Relaxed surfaces of MnS2 (I-42d)

Miller indices refer to the conventional cell with roughly a = 5.3 Å, c = 9.0 Å. A slab's termination, or an adsorbate's site, needn't be the most stable one. Unless it was free, the lattice is the bulk crystal's, which may come from another functional.

A (001) slab (12 Mn and 24 S atoms, net moment 32 μB), relaxed in r2SCAN+rVV10 with the first 14 atoms held:
36
Lattice="7.4556 0 0 0 7.4556 0 0 0 28.0532" pbc="T T F"
Mn 5.592 1.864 11.731
Mn 1.864 5.592 11.731
S 0.005 1.869 12.879
S 3.723 1.859 12.879
S 3.733 5.597 12.879
S 7.451 5.587 12.879
Mn 0 0 14.027
Mn 3.728 3.728 14.027
S 5.587 0.005 15.174
S 1.859 3.733 15.174
S 5.597 3.723 15.174
S 1.869 7.451 15.174
Mn 1.864 1.864 16.322
Mn 5.592 5.592 16.322
S 3.819 5.523 8.016
S 7.364 5.66 8.016
S 2.857 1.756 8.067
S 0.871 1.972 8.067
Mn 5.592 5.592 9.142
Mn 0.264 3.84 9.196
Mn 3.464 7.343 9.196
S 5.76 3.769 10.279
S 5.423 7.414 10.279
S 1.99 3.763 10.589
S 1.738 7.421 10.589
S 3.768 5.458 17.473
S 7.415 5.725 17.473
S 3.773 1.693 17.779
S 7.41 2.035 17.779
Mn 5.592 1.864 18.918
Mn 7.337 3.995 18.862
Mn 3.846 7.188 18.862
S 5.666 0.093 20.043
S 5.517 3.635 20.043
S 1.755 4.598 19.985
S 1.973 6.585 19.985
